Relaxed structures from a DFT study of self-trapped holes (a peroxide at charge +2) in amorphous InGaZnO4 of low density (5.24 g/cm³)

They can include metastable forms and reference structures, such as a clean host or a free molecule. Learned potentials proposed many of the starting structures, and made any amorphous part.

A periodic cell (24 Ga, 24 In, 96 O and 24 Zn atoms, charge +2), relaxed in r2SCAN:
168
Lattice="13.1051 0 0 0 13.1051 0 0 0 13.1051" pbc="T T T"
Ga 9.729 7.65 0.138
O 0.296 10.511 0.081
O 5.731 12.629 0.074
Zn 5.001 1.947 0.193
Zn 10.72 4.54 0.197
O 1.286 5.506 0.322
O 11.477 8.132 0.268
O 5.169 4.07 0.367
O 9.342 5.893 0.525
In 2.529 7.18 0.599
O 5.68 9.453 0.59
Zn 7.574 10.117 0.58
Ga 4.705 11.055 0.599
Zn 12.45 12.081 0.656
O 3.252 1.323 0.857
O 2.892 11.277 0.859
O 10.815 13.095 1.005
O 6.621 6.638 1.141
O 8.767 8.749 1.254
O 8.142 11.838 1.347
O 6.377 2.02 1.628
Ga 0.521 4.398 1.633
O 10.234 3.237 1.708
O 12.011 5.428 1.782
In 1.533 0.79 1.865
O 0.39 2.569 1.906
Ga 8.12 5.981 1.9
Zn 5.5 8.006 1.884
O 1.251 8.317 1.883
In 12.513 7.481 2.011
Zn 1.449 10.327 1.992
Ga 5.635 3.732 2.096
In 6.5 13.023 2.147
O 3.761 7.061 2.296
Ga 9.58 12.635 2.331
Zn 11.711 2.021 2.398
O 0.323 12.053 2.443
In 8.419 2.622 2.526
O 5.132 11.459 2.502
O 7.298 4.411 2.584
Zn 9.868 9.298 2.673
O 8.267 0.681 3.129
O 1.283 5.044 3.247
O 4.403 3.83 3.411
In 10.737 4.708 3.367
O 9.166 6.222 3.401
O 11.358 8.392 3.428
O 10.211 11.191 3.437
Zn 3.207 5.424 3.462
O 10.977 0.695 3.609
O 2.567 10.234 3.62
O 2.323 0.505 3.734
O 5.616 8.582 3.814
In 3.661 12.048 3.949
In 3.374 8.408 3.958
O 5.311 0.586 4.065
Zn 5.942 10.427 4.064
In 12.206 12.167 4.108
O 12.056 3.251 4.223
O 9.179 3.42 4.364
O 7.403 11.557 4.399
O 8.777 8.94 4.509
Ga 0.398 4.318 4.729
Zn 8.092 4.995 4.693
Ga 8.992 10.782 4.818
In 4.557 2.361 4.934
O 11.764 5.854 4.881
O 3.347 6.654 5.003
In 10.347 7.479 5.047
Zn 7.072 7.99 4.981
Zn 10.567 1.986 5.089
Ga 1.629 1.268 5.249
O 1.84 3.089 5.22
In 7.089 0.357 5.262
O 6.7 6.09 5.407
O 4.519 10.883 5.475
O 0.015 0.444 5.621
O 12.152 10.704 5.633
Zn 4.806 5.917 5.948
O 9.012 0.836 5.99
O 6.548 2.343 6.009
O 3.239 0.984 6.16
O 9.366 5.875 6.198
O 4.215 3.969 6.326
O 0.423 4.668 6.605
O 9.276 11.054 6.59
In 11.241 4.853 6.681
O 10.506 2.954 6.86
Ga 2.348 3.982 6.876
O 7.405 8.403 7.001
O 10.447 8.478 7.019
O 12.684 11.039 6.986
In 8.484 2.631 7.056
O 6.276 12.555 7.062
Ga 4.819 11.4 7.173
Ga 12.75 12.929 7.306
In 7.692 6.257 7.398
Ga 8.886 9.447 7.442
Zn 5.614 3.404 7.531
Zn 9.409 12.763 7.473
O 2.598 5.543 7.837
O 5.434 6.528 7.816
In 12.174 9.181 7.926
Ga 2.967 0.917 7.978
O 7.383 4.188 8.027
O 11.185 0.132 8.243
Zn 0.611 5.962 8.16
O 0.636 7.92 8.159
Zn 5.641 8.374 8.223
O 1.128 0.139 8.316
O 2.303 2.669 8.301
O 3.679 12.345 8.375
O 5.215 10.172 8.479
Ga 6.318 0.398 8.599
O 8.085 0.99 8.626
O 4.997 1.732 8.599
O 11.566 5.717 8.552
Ga 4.005 5.913 8.916
O 8.469 10.256 9.037
O 12.428 2.862 9.136
O 8.611 6.582 9.301
Zn 1.383 11.775 9.431
Ga 11.293 1.486 9.494
Ga 1.07 3.2 9.588
O 4.929 4.419 9.568
O 3.588 7.517 9.737
O 9.839 2.658 9.792
Zn 11.1 4.186 9.777
O 11.153 9.082 9.806
Zn 6.674 10.417 9.821
Zn 7.059 4.608 9.934
O 1.016 4.999 9.963
In 10.691 7.022 9.96
In 1.601 8.098 10.027
Ga 5.07 2.706 10.224
O 0.915 10.146 10.245
Zn 4.26 11.853 10.21
O 6.16 12.476 10.157
O 6.329 8.44 10.272
Ga 8.362 1.762 10.354
O 6.899 2.792 10.663
Ga 7.666 7.289 10.725
In 9.475 10.137 10.795
O 2.471 12.389 10.929
O 12.978 7.461 11.06
O 11.553 0.933 11.234
O 1.222 2.29 11.16
O 10.993 5.411 11.302
O 6.926 5.781 11.448
O 4.369 1.71 11.493
O 9.185 8.065 11.497
In 4.563 8.472 11.474
O 8.51 0.443 11.629
O 4.33 10.539 11.63
In 0.03 5.447 11.732
O 7.632 10.712 11.72
In 12.323 9.383 11.813
O 10.883 11.026 11.922
Ga 7.031 12.457 11.889
In 2.513 0.972 12.076
O 2.399 8.539 12.057
In 2.121 10.649 12.131
Ga 12.793 1.925 12.192
Zn 10.281 12.905 12.25
O 4.33 6.765 12.586
O 12.376 3.627 12.726
Ga 5.752 5.689 12.885
O 0.537 0.514 13.093

A periodic cell (24 Ga, 24 In, 96 O and 24 Zn atoms, charge +2), relaxed in HSE06:
168
Lattice="13.1051 0 0 0 13.1051 0 0 0 13.1051" pbc="T T T"
O 0.541 0.537 0.007
Ga 9.726 7.652 0.124
O 0.297 10.519 0.058
O 5.74 12.608 0.068
Zn 4.966 2.006 0.202
Zn 10.726 4.534 0.192
O 1.292 5.513 0.322
O 11.468 8.14 0.25
O 5.153 4.098 0.403
O 9.35 5.898 0.519
In 2.521 7.195 0.601
O 5.695 9.475 0.627
Zn 7.578 10.116 0.574
Ga 4.715 11.054 0.612
Zn 12.479 12.088 0.672
O 3.238 1.313 0.85
O 2.906 11.237 0.858
O 10.802 13.031 0.989
O 6.619 6.629 1.168
O 8.781 8.753 1.239
O 8.117 11.835 1.356
O 6.367 2.029 1.624
O 10.246 3.25 1.709
Ga 0.542 4.431 1.655
O 12.027 5.445 1.788
In 1.53 0.827 1.87
O 0.403 2.602 1.905
Ga 8.13 5.972 1.889
Zn 5.496 8.011 1.887
O 1.224 8.323 1.851
In 12.495 7.503 1.988
Zn 1.464 10.325 2.006
Ga 5.65 3.737 2.115
In 6.499 13.046 2.133
O 3.74 7.096 2.304
Ga 9.565 12.62 2.308
Zn 11.732 2.071 2.447
In 8.44 2.627 2.514
O 5.123 11.506 2.513
O 0.337 12.065 2.458
O 7.319 4.4 2.568
Zn 9.858 9.301 2.678
O 8.277 0.693 3.092
O 1.296 5.047 3.271
O 4.427 3.845 3.435
In 10.744 4.73 3.361
O 9.17 6.223 3.388
O 11.346 8.377 3.414
O 10.203 11.204 3.437
Zn 3.216 5.447 3.473
O 10.996 0.709 3.612
O 2.586 10.23 3.637
O 2.328 0.511 3.726
O 5.622 8.609 3.824
In 3.653 12.058 3.949
In 3.405 8.423 3.979
O 5.323 0.61 4.079
Zn 5.936 10.462 4.056
In 12.201 12.179 4.099
O 12.054 3.278 4.219
O 9.193 3.433 4.334
O 7.41 11.574 4.412
O 8.779 8.947 4.511
Ga 0.399 4.323 4.742
Zn 8.109 5.006 4.686
Ga 8.991 10.788 4.815
In 4.58 2.37 4.946
O 11.745 5.862 4.89
O 3.371 6.679 5.009
In 10.346 7.486 5.038
Zn 7.072 7.985 4.978
Zn 10.531 2.002 5.083
Ga 1.634 1.264 5.243
O 1.819 3.083 5.238
In 7.078 0.358 5.273
O 6.702 6.084 5.41
O 4.516 10.924 5.477
O 0.036 0.42 5.619
O 12.172 10.707 5.608
O 8.992 0.844 5.996
O 6.556 2.345 6.019
Zn 4.807 5.905 5.96
O 3.235 0.991 6.159
O 9.357 5.894 6.191
O 4.212 3.955 6.333
O 0.409 4.67 6.605
O 9.274 11.048 6.585
In 11.221 4.863 6.673
O 10.468 2.982 6.849
Ga 2.345 3.96 6.884
O 7.413 8.387 6.998
O 10.452 8.484 6.991
O 12.624 11.016 6.961
In 8.47 2.616 7.088
O 6.281 12.563 7.072
Ga 4.825 11.414 7.177
Ga 12.752 12.897 7.291
In 7.688 6.245 7.39
Ga 8.889 9.437 7.425
Zn 5.615 3.395 7.543
Zn 9.423 12.762 7.459
O 2.597 5.512 7.845
O 5.427 6.527 7.819
In 12.168 9.15 7.917
Ga 2.933 0.895 7.965
O 7.386 4.189 8.029
O 11.196 0.131 8.229
Zn 0.61 5.953 8.155
O 0.633 7.915 8.167
Zn 5.666 8.377 8.209
O 1.126 0.094 8.303
O 2.288 2.644 8.3
O 3.698 12.363 8.383
O 11.537 5.708 8.541
O 5.22 10.173 8.464
Ga 6.32 0.398 8.61
O 8.083 0.995 8.64
O 5.024 1.742 8.617
Ga 4.003 5.904 8.912
O 8.47 10.217 9.029
O 12.429 2.839 9.136
O 8.579 6.565 9.302
Ga 11.298 1.467 9.499
Zn 1.373 11.774 9.472
Ga 1.063 3.187 9.589
O 4.929 4.42 9.579
O 3.558 7.49 9.745
O 9.85 2.637 9.809
Zn 11.115 4.171 9.777
O 11.149 9.025 9.783
Zn 6.677 10.41 9.82
Zn 7.054 4.609 9.945
In 10.654 6.993 9.945
O 0.991 4.979 9.964
In 1.59 8.101 10.03
Ga 5.083 2.708 10.231
Zn 4.263 11.845 10.218
O 6.164 12.469 10.16
O 6.312 8.432 10.269
O 0.911 10.132 10.258
Ga 8.365 1.758 10.369
O 6.909 2.795 10.677
Ga 7.645 7.285 10.724
In 9.477 10.099 10.772
O 2.477 12.376 10.956
O 1.222 2.262 11.147
O 13.01 7.462 11.088
O 11.569 0.913 11.231
O 11.006 5.419 11.286
In 4.537 8.457 11.443
O 4.348 1.748 11.503
O 6.909 5.789 11.463
O 9.169 8.05 11.486
O 8.509 0.433 11.631
O 4.33 10.511 11.619
In 0.036 5.451 11.732
O 7.654 10.707 11.708
In 12.331 9.378 11.805
O 10.893 11.002 11.846
Ga 7.039 12.441 11.887
In 2.512 0.969 12.075
O 2.404 8.533 12.055
In 2.131 10.628 12.143
Ga 12.795 1.924 12.183
Zn 10.291 12.872 12.23
O 4.34 6.8 12.616
O 12.369 3.627 12.685
Ga 5.745 5.704 12.903

A periodic cell (24 Ga, 24 In, 96 O and 24 Zn atoms, charge +1, net moment 1 μB), relaxed in HSE06:
168
Lattice="13.1051 0 0 0 13.1051 0 0 0 13.1051" pbc="T T T"
Zn 4.988 1.913 0.149
Ga 9.695 7.649 0.129
O 0.282 10.506 0.121
O 5.735 12.617 0.051
Zn 10.724 4.535 0.158
O 1.325 5.477 0.308
O 11.425 8.174 0.296
O 5.143 4.071 0.356
O 9.344 5.895 0.523
Zn 7.552 10.117 0.544
In 2.515 7.178 0.593
O 5.656 9.473 0.577
Ga 4.687 11.075 0.564
Zn 12.467 12.093 0.691
O 3.23 1.288 0.765
O 2.876 11.273 0.828
O 10.787 13.014 0.96
O 6.605 6.615 1.165
O 8.75 8.76 1.234
O 8.099 11.824 1.332
O 6.365 1.996 1.581
O 10.262 3.26 1.666
Ga 0.566 4.44 1.658
In 1.549 0.829 1.828
O 12.042 5.453 1.765
O 0.439 2.614 1.899
Ga 8.113 5.951 1.885
Zn 5.481 8.006 1.852
O 1.232 8.303 1.87
In 12.494 7.505 1.993
Zn 1.447 10.324 1.972
Ga 5.645 3.696 2.06
In 6.502 13.024 2.155
O 3.739 7.078 2.291
Ga 9.551 12.608 2.27
Zn 11.761 2.118 2.43
In 8.461 2.619 2.467
O 7.315 4.365 2.52
O 5.087 11.495 2.471
O 0.331 12.104 2.495
Zn 9.891 9.306 2.623
O 8.3 0.696 3.059
In 10.751 4.747 3.334
O 1.301 5.089 3.265
O 4.45 3.823 3.408
O 9.16 6.214 3.375
O 11.365 8.411 3.426
O 10.182 11.203 3.409
Zn 3.238 5.421 3.47
O 2.453 0.602 3.65
O 10.982 0.781 3.572
O 2.556 10.226 3.615
O 5.599 8.595 3.796
In 3.376 8.408 3.942
In 3.639 12.06 3.911
Zn 5.895 10.448 4.018
O 5.399 0.599 4.064
In 12.192 12.305 4.122
O 12.078 3.316 4.195
O 9.219 3.449 4.272
O 7.37 11.585 4.277
O 8.745 8.894 4.435
Ga 0.407 4.368 4.746
Zn 8.124 4.976 4.694
Ga 8.907 10.73 4.712
In 4.683 2.366 4.931
O 11.739 5.888 4.87
Zn 7.048 7.939 4.94
O 3.375 6.674 4.995
In 10.331 7.493 5.023
Zn 10.512 2.05 5.056
Ga 1.744 1.352 5.173
O 1.872 3.178 5.214
In 7.143 0.328 5.29
O 6.697 6.044 5.391
O 4.499 10.928 5.436
O 0.223 0.469 5.548
O 9.061 0.814 5.991
O 6.64 2.337 6.001
Zn 4.802 5.901 5.969
O 11.655 11.651 6.024
O 3.307 1.059 6.134
O 9.36 5.918 6.185
O 4.281 3.953 6.325
O 8.987 10.985 6.497
O 0.376 4.685 6.607
In 11.226 4.884 6.669
O 10.463 3.008 6.819
Ga 2.414 3.962 6.871
O 10.496 8.565 6.946
O 7.398 8.333 6.957
Zn 9.961 12.544 6.999
O 6.276 12.578 7.042
Ga 4.836 11.424 7.132
In 8.52 2.526 7.208
Ga 12.822 12.764 7.164
In 7.673 6.213 7.382
Ga 8.86 9.392 7.395
Zn 5.678 3.352 7.519
O 0.029 10.946 7.723
O 2.628 5.523 7.809
O 5.424 6.518 7.824
Ga 2.885 0.886 7.925
In 12.186 9.157 7.998
O 7.4 4.184 8.055
O 11.3 0.144 8.194
Zn 0.63 5.926 8.153
O 0.611 7.851 8.243
Zn 5.655 8.369 8.192
O 1.153 0.163 8.269
O 2.311 2.673 8.278
O 3.763 12.407 8.33
O 5.222 10.166 8.405
Ga 6.277 0.396 8.594
O 5.037 1.789 8.618
O 11.487 5.693 8.557
O 7.948 1.124 8.701
Ga 4.001 5.904 8.932
O 8.464 10.077 9.036
O 12.418 2.855 9.154
O 8.547 6.583 9.297
Ga 11.302 1.449 9.449
Zn 1.185 11.696 9.357
Ga 1.063 3.174 9.553
O 4.914 4.458 9.66
O 9.835 2.62 9.77
Zn 11.086 4.152 9.778
O 3.553 7.487 9.769
O 11.147 8.962 9.846
Zn 6.674 10.426 9.769
O 1.015 4.969 9.949
Zn 7.03 4.629 9.958
In 10.599 6.959 9.958
In 1.582 8.062 10.083
O 6.142 12.433 10.133
Ga 5.091 2.725 10.24
Zn 4.201 11.843 10.161
O 6.278 8.457 10.262
Ga 8.326 1.799 10.395
O 0.869 10.082 10.355
Ga 7.613 7.318 10.713
O 6.895 2.858 10.788
In 9.479 10.087 10.769
O 2.372 12.346 10.843
O 1.225 2.267 11.126
O 11.553 0.916 11.201
O 13.051 7.429 11.203
O 10.995 5.399 11.299
O 4.357 1.672 11.446
O 6.911 5.82 11.469
O 9.139 8.045 11.498
In 4.536 8.487 11.472
O 8.488 0.446 11.633
O 4.298 10.554 11.602
In 0.05 5.402 11.722
O 7.654 10.711 11.688
In 12.324 9.361 11.835
O 10.892 10.999 11.837
Ga 7.021 12.442 11.855
In 2.499 0.923 11.996
Ga 12.791 1.91 12.143
O 2.428 8.554 12.093
In 2.091 10.651 12.117
Zn 10.282 12.873 12.195
O 4.34 6.802 12.617
O 12.372 3.607 12.67
Ga 5.733 5.689 12.888
O 0.525 0.526 13.09
